Relaxed point defects in MgSnP2 (I-42d)

Each is one defect in a periodic cell, named by the atoms that it adds and removes. Nearby atoms may have rearranged, and its site needn't be the most stable one. Unless it was free, the lattice is the bulk crystal's, which may come from another functional.

One interstitial Sn atom (Mg12P24Sn13, charge +2), loosely relaxed in r2SCAN:
49
Lattice="2.9494 -8.8481 -5.7501 2.9494 8.8481 -5.7501 8.8481 -2.9494 5.7501" pbc="T T T"
Mg 6.061 -2.8 -8.394
P 4.588 1.319 -7.331
P 4.367 -4.533 -7.192
P 7.519 -1.373 -7.076
Mg 3.122 2.757 -6.045
Sn 5.917 -5.948 -5.754
Sn 5.952 -0.008 -5.704
Sn 11.71 -0.014 -5.688
Mg 2.962 8.767 -5.71
Mg 8.828 -2.943 -5.631
P 4.398 4.424 -4.391
P 4.449 -7.403 -4.342
P 7.325 -4.46 -4.297
P 13.207 -4.521 -4.329
P 4.462 -1.495 -4.343
P 7.361 1.523 -4.304
P 10.327 -1.495 -4.212
Mg 2.993 -5.882 -2.955
Sn 5.937 -8.81 -2.89
Mg 8.871 -5.911 -2.885
Sn 5.881 -2.968 -2.874
Sn 11.792 -3.013 -2.862
Mg 2.975 -0.011 -2.919
Sn 5.82 2.923 -2.93
Mg 8.8 -0.002 -2.846
P 7.181 4.556 -1.587
P 4.391 -4.41 -1.451
P 1.453 -1.467 -1.502
P 4.425 1.473 -1.46
P 10.292 1.55 -1.454
P 7.408 -7.386 -1.445
P 10.32 -4.423 -1.427
P 7.348 -1.51 -1.445
P 10.131 -10.491 -1.289
Sn 8.625 3.127 -0.209
Sn 2.931 -2.902 -0.083
Mg 5.897 -5.886 -0.044
Mg 11.782 -5.907 0
Sn 8.826 -2.959 -0.042
Mg 5.908 -0.001 -0.02
P 10.283 -7.396 1.417
P 7.385 -4.418 1.408
P 10.278 -1.458 1.423
P 4.362 -1.447 1.379
Sn 10.456 1.438 1.411
P 7.44 1.459 1.425
Mg 5.838 -2.948 2.747
Sn 8.856 -5.881 2.815
Sn 8.634 -0.243 3.056

One interstitial Sn atom (Mg12P24Sn13, charge +1, atomic moments summing to 0.6 μB), relaxed in r2SCAN:
49
Lattice="2.9494 -8.8481 -5.7501 2.9494 8.8481 -5.7501 8.8481 -2.9494 5.7501" pbc="T T T"
Mg 6.041 -2.886 -8.451
P 4.51 1.382 -7.285
P 4.333 -4.587 -7.176
P 7.459 -1.378 -7.131
Sn 5.938 -5.951 -5.767
Mg 2.951 -2.981 -5.743
Mg 8.816 -2.915 -5.685
Sn 11.727 -0.063 -5.652
Sn 5.927 0.011 -5.736
Mg 3.036 8.68 -5.622
P 4.386 4.45 -4.442
P 4.482 -7.4 -4.318
P 7.374 -4.471 -4.315
P 13.17 -4.544 -4.314
P 4.479 -1.5 -4.344
P 7.361 1.516 -4.332
P 10.287 -1.495 -4.19
Sn 5.821 2.976 -3.002
Sn 5.966 -8.828 -2.889
Mg 2.993 -5.895 -2.931
Mg 8.92 -5.93 -2.896
Sn 5.927 -2.972 -2.892
Sn 11.789 -3.007 -2.861
Mg 2.996 0.003 -2.921
Mg 8.791 0.029 -2.834
P 7.141 4.684 -1.735
P 4.448 -4.424 -1.47
P 1.507 -1.484 -1.495
P 4.47 1.503 -1.488
P 10.234 1.612 -1.45
P 7.459 -7.423 -1.443
P 10.338 -4.436 -1.418
P 7.375 -1.52 -1.437
P 10.113 -10.666 -1.112
Sn 8.521 3.245 -0.29
Mg 11.868 -0.12 -0.224
Sn 2.993 -2.929 -0.075
Mg 5.94 -5.911 -0.049
Sn 8.858 -2.968 -0.026
Mg 5.976 0.06 -0.043
P 4.413 -1.39 1.333
P 10.29 -7.405 1.434
P 7.405 -4.428 1.408
P 7.521 1.491 1.41
P 10.256 -1.464 1.457
Sn 10.197 1.455 1.454
Mg 5.892 -2.888 2.711
Sn 8.861 -5.888 2.844
Sn 8.515 -0.362 3.151

P in place of one Mg atom (Mg11P25Sn12, charge +1), loosely relaxed in r2SCAN:
48
Lattice="2.9494 -8.8481 -5.7501 2.9494 8.8481 -5.7501 8.8481 -2.9494 5.7501" pbc="T T T"
Mg 5.982 -2.93 -8.68
Sn 8.766 -0.089 -8.681
Mg 5.787 2.917 -8.736
P 4.416 -4.406 -7.265
P 4.43 1.492 -7.15
P 7.34 -1.467 -7.148
Sn 5.825 -5.933 -5.869
Mg 8.831 -2.986 -5.745
Sn 5.873 -0.001 -5.711
Mg 2.95 2.945 -5.672
Mg 8.836 2.966 -5.67
Sn 6.055 5.749 -5.727
P 4.228 -7.583 -4.519
P 13.453 -4.249 -4.452
P 7.262 -4.487 -4.381
P 4.41 -1.497 -4.286
P 10.3 -1.429 -4.342
P 7.352 1.45 -4.272
P 4.516 4.387 -4.279
Mg 8.826 -5.874 -2.936
Sn 5.895 -2.989 -2.89
Sn 11.844 -2.819 -2.94
Mg 2.923 -0.034 -2.817
Mg 8.831 -0.022 -2.828
Sn 5.921 2.914 -2.825
Sn 11.82 3.003 -2.796
P 7.192 -7.278 -1.568
P 4.464 -4.55 -1.526
P 10.367 -4.372 -1.549
P 7.357 -1.54 -1.421
P 4.427 1.451 -1.419
P 10.364 1.479 -1.422
P 7.402 4.407 -1.422
P 10.29 -10.19 -1.201
P 1.533 -1.536 -1.182
Sn 8.672 -8.662 -0.046
Mg 11.786 -5.871 -0.05
Sn 8.888 -2.966 -0.016
Mg 5.935 0.004 0.03
Sn 8.919 2.971 -0.045
P 10.239 -7.282 1.413
P 7.459 1.524 1.443
P 7.425 -4.385 1.491
P 4.459 -1.499 1.474
P 10.285 -1.498 1.492
Sn 8.811 -0.019 2.915
Mg 5.972 -2.889 2.984
P 8.876 -3.012 5.578

Mg in place of one P atom (Mg13P23Sn12, charge +1), loosely relaxed in r2SCAN:
48
Lattice="2.9494 -8.8481 -5.7501 2.9494 8.8481 -5.7501 8.8481 -2.9494 5.7501" pbc="T T T"
Mg 6.002 -2.909 -8.626
Mg 5.907 2.945 -8.507
Sn 8.519 0.212 -8.42
P 4.376 -4.275 -7.301
P 4.49 1.38 -7.161
P 7.407 -1.557 -7.027
Sn 5.592 -5.833 -5.762
Mg 3.011 2.929 -5.768
Mg 8.863 -3.056 -5.651
Sn 5.92 -0.092 -5.678
Sn 11.783 0.003 -5.694
Sn 5.955 5.8 -5.694
P 7.231 -4.491 -4.328
P 13.262 -4.44 -4.284
P 4.411 -1.498 -4.268
P 10.371 -1.514 -4.273
P 7.395 1.436 -4.305
P 4.477 4.374 -4.281
Mg 2.995 0.099 -2.972
Mg 8.765 -5.902 -2.881
Sn 5.919 -2.949 -2.873
Mg 8.89 -0.01 -2.855
Sn 5.98 2.918 -2.867
Sn 11.809 -2.97 -2.84
P 10.295 -10.185 -1.5
P 10.265 -4.394 -1.451
P 7.397 -7.416 -1.383
P 4.505 -4.436 -1.407
P 1.584 -1.472 -1.392
P 7.36 -1.471 -1.432
P 10.386 1.513 -1.423
P 4.374 1.608 -1.414
P 7.418 4.428 -1.444
Mg 11.421 5.679 -0.322
Mg 11.761 -5.854 -0.025
Sn 8.844 -2.914 -0.006
Mg 5.914 0.038 -0.026
Sn 8.862 2.95 -0.01
Mg 5.978 -5.915 0.063
Mg 2.787 0.245 0.168
P 10.283 -1.415 1.413
P 7.36 1.529 1.401
P 10.376 -7.395 1.467
P 7.417 -4.363 1.495
P 4.262 -1.342 1.47
Sn 8.851 0.107 2.824
Sn 8.873 -5.896 2.859
Mg 5.846 -2.84 2.85

Mg in place of one P atom (Mg13P23Sn12, charge +3), loosely relaxed in r2SCAN:
48
Lattice="2.9494 -8.8481 -5.7501 2.9494 8.8481 -5.7501 8.8481 -2.9494 5.7501" pbc="T T T"
Mg 6.026 -3.049 -8.678
Mg 4.635 4.044 -7.369
P 7.453 -1.472 -7.272
P 4.614 1.435 -7.342
P 4.434 -4.489 -7.238
Sn 6.003 -5.861 -5.873
Mg 2.972 -2.979 -5.795
Mg 8.947 -3.007 -5.846
Sn 5.994 -0.071 -5.788
Sn 11.803 -0.038 -5.764
P 4.541 4.323 -4.47
P 7.372 -4.451 -4.366
P 4.466 -1.494 -4.404
P 10.38 -1.538 -4.357
P 13.322 -4.514 -4.293
P 7.425 1.398 -4.342
Mg 3.458 -6.349 -3.263
Mg 8.938 -5.916 -2.954
Sn 5.901 -2.957 -2.969
Sn 5.821 -8.686 -2.947
Sn 11.846 -2.985 -2.941
Mg 3.008 -0.068 -2.923
Mg 8.92 -0.065 -2.897
Sn 5.988 2.884 -2.936
P 7.448 -7.376 -1.491
P 4.39 -4.463 -1.542
P 10.376 -4.418 -1.488
P 1.578 -1.599 -1.496
P 7.369 -1.535 -1.505
P 4.446 1.447 -1.502
P 10.528 1.413 -1.499
P 7.472 4.31 -1.482
P 10.395 -10.3 -1.405
Mg 11.704 5.636 -0.202
Mg 5.895 -5.963 -0.075
Sn 8.835 -2.997 -0.109
Mg 5.962 0.001 -0.07
Sn 8.974 2.857 -0.052
Sn 3.123 -2.881 0.074
Mg 11.744 -0.295 0.087
P 7.336 -4.404 1.344
P 7.472 1.438 1.365
P 10.414 -7.486 1.46
P 10.239 -1.638 1.465
P 4.448 -1.346 1.481
Sn 8.82 -5.833 2.713
Sn 8.866 -0.043 2.821
Mg 5.928 -2.922 2.908

Mg in place of one P atom (Mg13P23Sn12, charge +5), relaxed in r2SCAN:
48
Lattice="2.9494 -8.8481 -5.7501 2.9494 8.8481 -5.7501 8.8481 -2.9494 5.7501" pbc="T T T"
Mg 5.909 -2.944 -8.702
Mg 5.629 3.204 -8.374
Sn 9.095 -0.372 -8.065
P 4.298 -4.367 -7.262
P 4.462 1.389 -7.195
P 7.293 -1.588 -7.038
Sn 6.089 -5.436 -6.07
Sn 5.895 0.03 -5.667
Mg 8.827 2.966 -5.665
Sn 5.868 5.75 -5.712
Mg 8.897 -3.022 -5.569
Sn 11.844 0.011 -5.625
P 4.426 -1.474 -4.342
P 10.371 -1.453 -4.256
P 7.395 1.438 -4.255
P 4.421 4.341 -4.278
P 7.271 -4.48 -4.188
P 13.199 -4.444 -4.249
Mg 2.912 0.041 -3.081
Mg 8.863 -5.971 -2.86
Sn 5.842 -2.865 -2.857
Sn 6.025 2.997 -2.915
Sn 11.762 -2.959 -2.838
Mg 8.915 0.016 -2.806
Mg 8.837 5.936 -2.837
P 10.286 -10.203 -1.452
P 10.233 -4.384 -1.47
P 7.352 -1.461 -1.465
P 4.357 1.544 -1.466
P 4.471 -4.402 -1.411
P 1.555 -1.47 -1.406
P 10.385 1.545 -1.401
P 7.367 4.433 -1.382
P 7.388 -7.377 -1.322
Mg 11.355 5.595 -0.318
Mg 11.742 -5.775 -0.047
Sn 8.792 -2.928 -0.048
Mg 11.818 -0.049 -0.046
Mg 2.923 0.102 -0.031
Mg 6.033 0.08 -0.03
Sn 8.854 2.937 0.012
P 10.256 -1.458 1.346
P 10.323 -7.247 1.434
P 7.349 -4.338 1.45
P 4.311 -1.375 1.416
P 7.402 1.503 1.443
Sn 8.762 -5.853 2.825
Sn 8.838 -0.029 2.782

Mg in place of one P atom (Mg13P23Sn12, charge -1), loosely relaxed in r2SCAN:
48
Lattice="2.9494 -8.8481 -5.7501 2.9494 8.8481 -5.7501 8.8481 -2.9494 5.7501" pbc="T T T"
Mg 6.006 -2.784 -8.711
Sn 8.528 0.383 -8.41
Mg 6.212 2.71 -8.211
P 4.533 -4.315 -7.383
P 7.411 -1.479 -7.034
P 4.458 1.37 -7.007
Sn 5.702 -6.02 -5.826
Mg 3.033 -3.172 -5.719
Sn 11.895 -0.158 -5.664
Mg 3.015 3.073 -5.746
Mg 8.851 -3.034 -5.646
Sn 5.891 -0.124 -5.573
Mg 3.27 -7.679 -5.438
P 13.361 -4.202 -4.413
P 7.247 -4.54 -4.301
P 7.411 1.465 -4.275
P 4.551 4.521 -4.311
P 4.371 -1.564 -4.178
P 10.355 -1.528 -4.184
Sn 6.036 3.046 -2.884
Mg 8.782 -5.899 -2.776
Sn 5.947 -2.978 -2.815
Sn 11.834 -2.987 -2.764
Mg 2.996 0.124 -2.815
Mg 8.957 0.099 -2.768
P 10.33 -10.319 -1.601
P 4.531 1.652 -1.49
P 7.414 -1.456 -1.394
P 10.476 1.717 -1.437
P 7.559 4.512 -1.418
Mg 10.632 4.835 -1.368
P 10.345 -4.479 -1.313
P 7.469 -7.407 -1.216
P 4.497 -4.284 -1.22
P 1.42 -1.149 -1.246
Mg 5.85 0.076 -0.039
Sn 8.869 -2.916 0.065
Sn 2.922 -2.702 0.064
Sn 8.875 2.93 0.116
Mg 6.033 -5.839 0.185
P 11.012 -8.24 1.242
P 10.362 -1.387 1.402
P 4.173 -1.076 1.515
P 7.343 1.508 1.472
P 7.444 -4.288 1.638
Mg 5.7 -2.666 2.629
Sn 9.307 -5.936 2.717
Sn 8.91 0.086 2.825

Mg in place of one P atom (Mg13P23Sn12, charge -3), loosely relaxed in r2SCAN:
48
Lattice="2.9494 -8.8481 -5.7501 2.9494 8.8481 -5.7501 8.8481 -2.9494 5.7501" pbc="T T T"
Mg 5.929 0.183 -11.222
Mg 5.931 -3.082 -8.577
Sn 8.329 0.211 -8.612
P 4.538 1.406 -7.25
P 4.367 -4.413 -7.139
P 7.365 -1.611 -7.1
Mg 3.034 2.97 -5.85
Mg 8.822 -3.119 -5.702
Sn 5.926 -0.106 -5.739
Sn 5.904 5.887 -5.703
Sn 5.082 -5.931 -5.132
P 7.514 1.401 -4.476
P 10.405 -1.591 -4.352
P 7.173 -4.475 -4.316
P 13.309 -4.482 -4.293
P 4.514 4.34 -4.305
P 4.383 -1.442 -4.247
Mg 3.081 -5.906 -3.003
Mg 8.706 -5.895 -2.873
Sn 11.836 -3.021 -2.864
Sn 5.906 -2.932 -2.855
Mg 8.945 -0.034 -2.95
Mg 3.004 0.199 -2.882
Sn 6.025 2.764 -2.928
P 10.416 -10.388 -1.464
P 7.355 -7.558 -1.515
P 7.384 -1.411 -1.454
P 10.353 1.533 -1.476
P 7.419 4.387 -1.505
P 4.428 -4.396 -1.417
P 10.273 -4.402 -1.423
P 1.468 -1.29 -1.274
P 4.357 1.784 -1.321
Sn 8.9 -8.882 -0.057
Mg 6.016 -5.927 -0.132
Mg 5.923 0.123 -0.055
Mg 11.735 -5.917 0.046
Sn 8.844 -2.879 -0.016
Sn 8.867 2.956 -0.018
Mg 2.971 0.282 0.096
P 7.367 -4.365 1.373
P 10.308 -1.367 1.377
P 10.256 -7.388 1.508
P 4.285 -1.353 1.501
P 7.368 1.535 1.456
Mg 5.891 -2.883 2.826
Sn 8.895 -5.788 2.862
Sn 8.844 0.067 2.903

Mg in place of one P atom (Mg13P23Sn12, charge +2, atomic moments summing to 0.6 μB), loosely relaxed in r2SCAN:
48
Lattice="2.9494 -8.8481 -5.7501 2.9494 8.8481 -5.7501 8.8481 -2.9494 5.7501" pbc="T T T"
Mg 5.966 -2.953 -8.605
Sn 8.673 0.104 -8.466
Mg 5.79 3.06 -8.487
P 4.369 -4.353 -7.24
P 4.474 1.401 -7.181
P 7.369 -1.514 -7.078
Mg 2.989 2.923 -5.771
Sn 5.735 -5.797 -5.727
Mg 8.885 -2.992 -5.693
Sn 5.907 -0.04 -5.69
Sn 11.782 0.01 -5.713
Mg 8.89 2.942 -5.688
Sn 5.935 5.778 -5.702
P 7.285 -4.425 -4.31
P 4.421 -1.484 -4.294
P 10.368 -1.484 -4.286
P 7.377 1.449 -4.289
P 4.455 4.366 -4.278
P 13.231 -4.475 -4.247
Mg 2.973 0.077 -2.991
Mg 8.799 -5.887 -2.878
Sn 11.793 -2.955 -2.851
Sn 5.91 -2.913 -2.868
Mg 8.892 0.005 -2.856
Sn 5.966 2.937 -2.864
P 10.301 -10.218 -1.465
P 10.274 -4.38 -1.453
P 7.381 -7.382 -1.397
P 4.494 -4.427 -1.429
P 1.571 -1.479 -1.39
P 7.377 -1.465 -1.441
P 10.377 1.517 -1.417
P 4.377 1.567 -1.405
P 7.401 4.414 -1.425
Mg 11.426 5.648 -0.257
Mg 11.766 -5.835 -0.034
Sn 8.837 -2.919 -0.012
Mg 5.959 0.027 -0.014
Sn 8.849 2.931 0.004
Mg 2.839 0.186 0.126
P 10.331 -7.34 1.429
P 4.317 -1.401 1.449
P 10.276 -1.429 1.409
P 7.369 1.51 1.436
P 7.397 -4.361 1.474
Sn 8.847 0.055 2.84
Sn 8.832 -5.878 2.856
Mg 5.869 -2.884 2.877

Mg in place of one P atom (Mg13P23Sn12, charge +4, atomic moments summing to 0.4 μB), relaxed in r2SCAN:
48
Lattice="2.9494 -8.8481 -5.7501 2.9494 8.8481 -5.7501 8.8481 -2.9494 5.7501" pbc="T T T"
Mg 5.918 -2.982 -8.649
Mg 5.667 3.165 -8.425
Sn 9.022 -0.238 -8.232
P 4.341 -4.4 -7.229
P 4.449 1.409 -7.192
P 7.308 -1.523 -7.096
Sn 5.919 -5.684 -5.865
Mg 8.887 -2.992 -5.659
Sn 5.894 0.03 -5.681
Sn 11.814 0.01 -5.658
Mg 8.835 2.966 -5.682
Sn 5.877 5.758 -5.726
P 7.292 -4.432 -4.254
P 4.433 -1.478 -4.34
P 10.356 -1.463 -4.276
P 7.385 1.453 -4.266
P 4.433 4.352 -4.28
P 13.212 -4.465 -4.231
Mg 2.939 0.039 -3.04
Mg 8.849 -5.905 -2.881
Sn 5.874 -2.878 -2.868
Sn 5.989 2.976 -2.885
Sn 11.767 -2.954 -2.847
Mg 8.905 0.018 -2.828
Mg 8.838 5.93 -2.839
P 10.283 -10.212 -1.451
P 10.26 -4.379 -1.456
P 7.373 -1.469 -1.46
P 4.386 1.526 -1.461
P 7.393 -7.352 -1.363
P 4.471 -4.406 -1.434
P 1.552 -1.461 -1.39
P 10.375 1.54 -1.405
P 7.381 4.419 -1.398
Mg 11.396 5.641 -0.253
Mg 11.762 -5.811 -0.052
Sn 8.814 -2.926 -0.028
Mg 11.809 -0.036 -0.027
Mg 6.021 0.067 -0.043
Sn 8.851 2.935 0.019
Mg 2.877 0.172 0.073
P 10.309 -7.267 1.425
P 10.262 -1.453 1.385
P 4.354 -1.413 1.393
P 7.385 1.505 1.448
P 7.362 -4.35 1.451
Sn 8.782 -5.848 2.849
Sn 8.838 0.001 2.815

Mg in place of one P atom (Mg13P23Sn12, charge -2, atomic moments summing to 0.4 μB), loosely relaxed in r2SCAN:
48
Lattice="2.9494 -8.8481 -5.7501 2.9494 8.8481 -5.7501 8.8481 -2.9494 5.7501" pbc="T T T"
Mg 5.88 0.105 -11.397
Mg 5.954 -3.053 -8.558
Sn 8.466 0.174 -8.546
P 4.358 -4.402 -7.169
P 4.543 1.419 -7.235
P 7.402 -1.606 -7.069
Mg 3.041 2.959 -5.807
Mg 8.789 -3.178 -5.674
Sn 5.933 -0.102 -5.734
Sn 11.794 -0.029 -5.745
Sn 5.93 5.884 -5.685
Sn 4.941 -5.914 -5.146
P 7.491 1.409 -4.428
P 7.11 -4.583 -4.347
P 13.33 -4.458 -4.281
P 10.372 -1.606 -4.329
P 4.404 -1.48 -4.287
P 4.521 4.36 -4.285
Mg 3.033 -5.834 -2.951
Mg 8.724 -5.906 -2.9
Sn 5.918 -2.968 -2.886
Sn 11.844 -3.003 -2.851
Mg 8.936 -0.035 -2.921
Mg 3.043 0.156 -2.93
Sn 6.036 2.809 -2.911
P 10.364 -10.299 -1.456
P 7.379 -7.492 -1.452
P 10.267 -4.404 -1.45
P 7.39 -1.457 -1.47
P 7.43 4.401 -1.483
P 4.441 -4.385 -1.403
P 10.365 1.525 -1.447
P 4.397 1.72 -1.404
P 1.525 -1.357 -1.336
Mg 5.998 -5.898 -0.065
Mg 5.947 0.109 -0.118
Mg 11.728 -5.909 0.003
Sn 8.851 -2.894 -0.016
Sn 8.886 2.968 -0.005
Mg 2.963 0.342 0.086
P 7.371 -4.34 1.423
P 10.303 -1.391 1.392
P 7.372 1.529 1.416
P 10.238 -7.359 1.492
P 4.317 -1.323 1.473
Mg 5.875 -2.848 2.846
Sn 8.856 -5.802 2.874
Sn 8.843 0.084 2.874

Mg in place of one P atom (Mg13P23Sn12, charge -4, atomic moments summing to 0.4 μB), loosely relaxed in r2SCAN:
48
Lattice="2.9494 -8.8481 -5.7501 2.9494 8.8481 -5.7501 8.8481 -2.9494 5.7501" pbc="T T T"
Mg 5.989 0.149 -11.191
Mg 5.952 -3.013 -8.633
Sn 7.831 0.625 -8.565
P 4.38 -4.369 -7.213
P 7.29 -1.471 -7.171
P 4.378 1.445 -7.169
Mg 8.818 -2.96 -5.802
Sn 5.861 -0.059 -5.721
Mg 2.97 3.007 -5.749
Sn 5.208 -5.889 -5.251
P 7.474 1.452 -4.492
P 7.22 -4.378 -4.398
P 10.415 -1.52 -4.397
P 13.271 -4.438 -4.29
P 4.556 4.354 -4.287
P 4.337 -1.398 -4.187
Mg 3.041 -5.993 -2.955
Mg 8.96 0.022 -3.015
Mg 8.66 -5.904 -2.935
Sn 11.779 -2.978 -2.866
Sn 5.914 -2.908 -2.885
Sn 5.969 2.73 -2.838
Mg 2.931 0.167 -2.732
P 7.286 -7.617 -1.687
P 4.493 -4.47 -1.51
P 10.251 -4.433 -1.457
P 7.475 -1.424 -1.529
P 10.342 1.546 -1.456
P 7.403 4.406 -1.486
P 10.459 -10.396 -1.402
P 1.532 -1.393 -1.213
P 4.218 1.722 -1.161
Mg 6.051 -6.008 -0.209
Sn 8.888 -8.805 -0.132
Mg 5.967 0.013 -0.104
Mg 11.766 -5.886 0.034
Sn 3.126 -3.065 0.041
Sn 8.856 -2.908 -0.015
Sn 8.839 2.98 -0.002
Mg 3.065 0.111 0.465
P 7.44 -4.471 1.375
P 4.591 -1.576 1.36
P 10.293 -1.404 1.435
P 7.35 1.508 1.426
P 10.333 -7.398 1.511
Mg 5.998 -2.983 2.848
Sn 8.961 -5.835 2.911
Sn 8.819 0.057 2.908

Sn in place of one Mg atom (Mg23P48Sn25, charge +2), relaxed in r2SCAN:
96
Lattice="-8.8481 -8.8481 -5.7501 8.8481 -8.8481 -5.7501 5.8987 -5.8987 11.5002" pbc="T T T"
P 1.49 -16.216 -10.052
Mg -0.036 -14.712 -8.585
P 1.463 -19.157 -7.161
P -1.466 -16.227 -7.16
P 1.49 -13.255 -7.184
P -4.451 -13.224 -7.196
Sn 5.88 -11.819 -5.815
Sn 0.003 -17.69 -5.715
Mg -2.966 -14.722 -5.74
Mg 2.961 -14.733 -5.729
Sn 0.002 -11.804 -5.746
Mg 2.932 -8.857 -5.748
P 4.441 -19.191 -4.304
P 1.468 -16.218 -4.303
P -1.446 -13.276 -4.315
P 4.478 -13.242 -4.302
P -4.429 -10.312 -4.31
P 1.455 -10.331 -4.313
P 7.359 -10.328 -4.299
P -1.442 -7.368 -4.305
P 4.432 -7.379 -4.306
Mg 2.963 -17.693 -2.87
Sn 5.908 -14.754 -2.869
Sn 0.007 -14.744 -2.875
Mg -2.931 -11.81 -2.871
Mg 2.951 -11.788 -2.874
Sn 0.005 -8.855 -2.877
Mg -2.955 -5.927 -2.876
Mg 2.927 -5.893 -2.865
Mg 8.89 -11.834 -2.838
Sn -5.884 -8.906 -2.833
Sn 5.886 -8.789 -2.83
P 4.421 -22.105 -1.451
P -1.46 -16.209 -1.445
P 4.424 -16.195 -1.436
P 1.482 -13.292 -1.447
P 7.37 -13.292 -1.437
P -1.474 -10.302 -1.441
P 4.448 -10.304 -1.444
P -4.444 -7.402 -1.431
P 1.483 -7.41 -1.442
P -1.461 -4.42 -1.445
Mg 0.02 -17.704 -0.018
Mg 5.896 -17.677 0
Sn 2.949 -14.737 -0.003
Sn 8.856 -14.743 -0.002
Mg 0.018 -11.791 -0.018
Mg 5.906 -11.802 0.011
Sn -2.948 -8.864 0
Sn 2.957 -8.852 0.001
Mg 0.009 -5.929 -0.004
Sn 0 -0.002 -0.001
Sn 2.934 -20.624 0.065
Sn 2.967 -2.973 0.067
P 1.497 -16.23 1.43
P 7.391 -16.207 1.433
P -1.481 -13.291 1.409
P 4.408 -13.278 1.437
P 10.302 -13.269 1.446
P 1.506 -10.329 1.433
P 7.395 -10.324 1.449
P -1.506 -7.379 1.431
P 4.408 -7.375 1.431
P 1.487 -4.445 1.443
P 4.41 -19.154 1.451
Mg 11.767 -14.792 2.839
Mg 0.04 -14.711 2.839
Sn -2.887 -11.788 2.828
Sn 2.951 -17.668 2.889
Sn 8.826 -17.696 2.859
Mg 5.901 -14.739 2.883
Sn 2.971 -11.791 2.863
Sn 8.842 -11.807 2.881
Mg 0.012 -8.843 2.855
Mg 5.897 -8.847 2.877
Sn 2.957 -5.921 2.881
P 4.436 -16.241 4.319
P 10.307 -16.242 4.3
P 1.497 -13.259 4.303
P 7.376 -13.246 4.325
P 10.357 -10.372 4.303
P -1.482 -10.334 4.305
P 4.424 -10.341 4.317
P 1.469 -7.357 4.314
P 4.422 -4.449 4.3
Sn 0.026 -11.784 5.683
Mg 2.926 -8.873 5.742
Sn 5.904 -5.907 5.715
Mg 2.977 -14.737 5.753
Sn 5.896 -11.792 5.751
Mg 2.955 -2.972 5.756
P 1.429 -10.358 7.199
P 7.359 -10.303 7.187
P 4.434 -7.369 7.158
Sn 5.846 -8.863 8.581
P 7.382 -7.39 10.05

Mg in place of one Sn atom (Mg25P48Sn23, charge -2), relaxed in r2SCAN:
96
Lattice="-8.8481 -8.8481 -5.7501 8.8481 -8.8481 -5.7501 5.8987 -5.8987 11.5002" pbc="T T T"
P 1.502 -16.229 -10.041
Mg -0.063 -14.783 -8.606
P 1.476 -19.15 -7.18
P -4.433 -13.257 -7.19
P 1.466 -13.274 -7.19
Mg -2.92 -14.772 -5.784
Sn -5.895 -11.797 -5.753
Mg 2.927 -14.785 -5.709
Sn -0.015 -11.829 -5.747
Sn 5.908 -11.779 -5.725
Mg 2.937 -8.867 -5.749
Mg 8.842 -8.845 -5.722
P 4.422 -19.173 -4.305
P 1.449 -16.219 -4.322
P -1.455 -13.284 -4.294
P 4.446 -13.27 -4.319
P -4.427 -10.324 -4.338
P 1.445 -10.348 -4.311
P 7.342 -10.309 -4.287
P -1.461 -7.38 -4.305
P 4.42 -7.386 -4.339
Mg 2.912 -17.64 -2.895
Sn 0.067 -14.774 -2.905
Sn 5.895 -14.739 -2.867
Mg -2.955 -11.807 -2.88
Mg 2.951 -11.807 -2.857
Mg 8.901 -11.764 -2.856
Sn -0.003 -8.865 -2.874
Mg -2.966 -5.907 -2.866
Mg 2.95 -5.91 -2.884
Sn -5.924 -8.922 -2.847
Sn 5.921 -8.772 -2.84
P -1.466 -16.201 -1.459
P 4.428 -10.295 -1.453
P 4.421 -22.103 -1.427
P 4.431 -16.196 -1.42
P 1.462 -13.278 -1.406
P 7.37 -13.277 -1.448
P -1.484 -10.305 -1.426
P -4.437 -7.406 -1.45
P 1.471 -7.408 -1.44
P 7.367 -7.394 -1.424
P -1.485 -4.4 -1.436
Mg 5.904 -17.695 -0.002
Sn 2.938 -14.744 0.005
Sn 8.846 -14.722 0
Mg -0.006 -11.794 0.021
Mg 5.916 -11.763 0.035
Mg 11.753 -11.78 -0.035
Sn 2.972 -8.852 -0.001
Mg 8.843 -8.851 0.002
Sn -2.977 -8.847 0.002
Mg -0.007 -5.91 -0.008
P 4.396 -19.169 1.409
P 1.486 -16.236 1.436
P 7.401 -16.222 1.433
P -1.51 -13.279 1.445
P 4.4 -13.278 1.435
P 1.495 -10.307 1.443
P 7.389 -10.33 1.429
P -1.505 -7.378 1.437
P 4.414 -7.378 1.449
P 1.492 -4.438 1.417
P 10.287 -13.267 1.455
Sn 8.77 -11.772 2.848
Sn 2.949 -17.712 2.87
Sn 8.832 -17.706 2.89
Mg -0.003 -14.754 2.874
Mg 5.9 -14.748 2.874
Mg 11.785 -14.737 2.876
Sn -2.969 -11.795 2.875
Sn 2.953 -11.793 2.869
Mg 5.928 -8.91 2.857
Mg -0.006 -8.844 2.883
Sn 2.95 -5.902 2.869
P 4.43 -16.256 4.301
P 10.322 -16.252 4.312
P 1.479 -13.253 4.304
P 7.365 -13.276 4.334
P -1.471 -10.357 4.316
P 10.31 -10.353 4.285
P 4.404 -10.346 4.337
P 1.467 -7.346 4.319
P 4.418 -4.452 4.321
Mg 2.958 -14.757 5.735
Sn 11.762 -11.794 5.736
Mg 8.845 -8.857 5.723
Sn 5.914 -5.914 5.725
Sn -0.007 -11.823 5.764
Sn 5.895 -11.811 5.75
Mg 2.937 -8.842 5.763
P 1.443 -10.322 7.19
P 7.348 -10.325 7.187
P 4.446 -7.363 7.19
Sn 5.893 -8.85 8.626
P 7.361 -7.39 10.066
